Relaxed structures: In(101) on BaWO4(001) (scheelite structure)

The metal film is strained to fit the substrate, and the learned potential PET-MAD placed it. DFT then relaxed the substrate's upper half and the film's two nearest planes, with the rest of the film rigid.

The strained film alone (40 In atoms), relaxed in r2SCAN+rVV10:
40
Lattice="5.6148 0 0 0 16.8443 0 0 0 33.2868" pbc="T T F"
In 3.945 0.509 19.537
In 1.137 2.195 19.53
In 3.933 3.887 19.5
In 3.926 7.247 19.525
In 1.132 8.927 19.525
In 3.944 10.636 19.518
In 1.119 12.308 19.534
In 3.933 13.999 19.525
In 1.147 15.669 19.536
In 1.128 5.56 19.558
In 2.045 0.479 22.212
In 4.85 2.166 22.208
In 2.05 3.843 22.211
In 4.849 5.519 22.209
In 2.046 7.207 22.217
In 4.849 8.892 22.206
In 2.044 10.576 22.208
In 4.845 12.261 22.216
In 2.039 13.944 22.208
In 4.846 15.635 22.207
In 0.225 0.496 24.86
In 3.032 2.18 24.86
In 0.225 3.865 24.86
In 3.032 5.549 24.86
In 0.225 7.234 24.86
In 3.032 8.918 24.86
In 0.225 10.602 24.86
In 3.032 12.287 24.86
In 0.225 13.971 24.86
In 3.032 15.656 24.86
In 3.877 0.659 27.56
In 1.07 2.344 27.56
In 3.877 4.028 27.56
In 1.07 5.713 27.56
In 3.877 7.397 27.56
In 1.07 9.082 27.56
In 3.877 10.766 27.56
In 1.07 12.45 27.56
In 3.877 14.135 27.56
In 1.07 15.819 27.56

The substrate's slab alone (12 Ba, 48 O and 12 W atoms), relaxed in r2SCAN+rVV10:
72
Lattice="5.6148 0 0 0 16.8443 0 0 0 33.2868" pbc="T T F"
O 4.816 1.609 5.5
O 0.796 4.017 5.501
O 4.816 7.224 5.5
O 0.796 9.631 5.501
O 4.816 12.839 5.5
O 0.796 15.246 5.501
Ba 2.811 0 6.405
Ba 2.811 5.615 6.405
Ba 2.811 11.229 6.405
W 0.002 2.81 6.517
W 0.002 8.425 6.517
W 0.002 14.04 6.517
O 1.304 1.982 7.453
O 4.321 3.636 7.463
O 1.304 7.596 7.453
O 4.321 9.251 7.463
O 1.304 13.211 7.453
O 4.321 14.866 7.463
O 4.326 0.741 8.534
O 1.295 4.875 8.536
O 4.326 6.356 8.534
O 1.295 10.49 8.536
O 4.326 11.971 8.534
O 1.295 16.105 8.536
W 0.001 0 9.524
Ba 2.808 2.807 9.549
W 0.001 5.614 9.524
Ba 2.808 8.421 9.549
W 0.001 11.229 9.524
Ba 2.808 14.036 9.549
O 0.719 1.291 10.527
O 4.896 4.324 10.527
O 0.719 6.906 10.527
O 4.896 9.938 10.527
O 0.719 12.521 10.527
O 4.896 15.553 10.527
O 3.524 1.269 11.713
O 2.091 4.349 11.711
O 3.524 6.884 11.713
O 2.091 9.963 11.711
O 3.524 12.498 11.713
O 2.091 15.578 11.711
W 2.808 0.001 12.736
Ba 0.001 2.808 12.667
W 2.808 5.615 12.736
Ba 0.001 8.423 12.667
W 2.808 11.23 12.736
Ba 0.001 14.038 12.667
O 1.513 0.76 13.712
O 4.108 4.859 13.71
O 1.513 6.375 13.712
O 4.108 10.473 13.71
O 1.513 11.99 13.712
O 4.108 16.088 13.71
O 1.518 3.65 14.749
O 1.518 9.265 14.749
O 1.518 14.879 14.749
O 4.106 1.972 14.759
O 4.106 7.587 14.759
O 4.106 13.202 14.759
W 2.809 2.813 15.693
W 2.809 8.428 15.693
W 2.809 14.042 15.693
Ba 0.003 0.002 15.827
Ba 0.003 5.617 15.827
Ba 0.003 11.232 15.827
O 2.002 1.622 16.715
O 3.608 4.01 16.714
O 2.002 7.236 16.715
O 3.608 9.625 16.714
O 2.002 12.851 16.715
O 3.608 15.239 16.714

The strained film alone (40 In atoms), relaxed in r2SCAN+rVV10:
40
Lattice="5.6148 0 0 0 16.8443 0 0 0 33.2868" pbc="T T F"
In 3.832 0.564 19.04
In 1.025 2.249 19.04
In 3.832 3.933 19.04
In 1.025 5.617 19.04
In 3.832 7.302 19.04
In 1.025 8.986 19.04
In 3.832 10.671 19.04
In 1.025 12.355 19.04
In 3.832 14.04 19.04
In 1.025 15.724 19.04
In 1.89 0.583 21.716
In 4.697 2.268 21.716
In 1.89 3.952 21.716
In 4.697 5.637 21.716
In 1.89 7.321 21.716
In 4.697 9.005 21.716
In 1.89 10.69 21.716
In 4.697 12.374 21.716
In 1.89 14.059 21.716
In 4.697 15.743 21.716
In 5.572 0.769 24.364
In 2.765 2.454 24.364
In 5.572 4.138 24.364
In 2.765 5.823 24.364
In 5.572 7.507 24.364
In 2.765 9.191 24.364
In 5.572 10.876 24.364
In 2.765 12.56 24.364
In 5.572 14.245 24.364
In 2.765 15.929 24.364
In 3.61 0.933 27.064
In 0.802 2.618 27.064
In 3.61 4.302 27.064
In 0.802 5.986 27.064
In 3.61 7.671 27.064
In 0.802 9.355 27.064
In 3.61 11.04 27.064
In 0.802 12.724 27.064
In 3.61 14.408 27.064
In 0.802 16.093 27.064
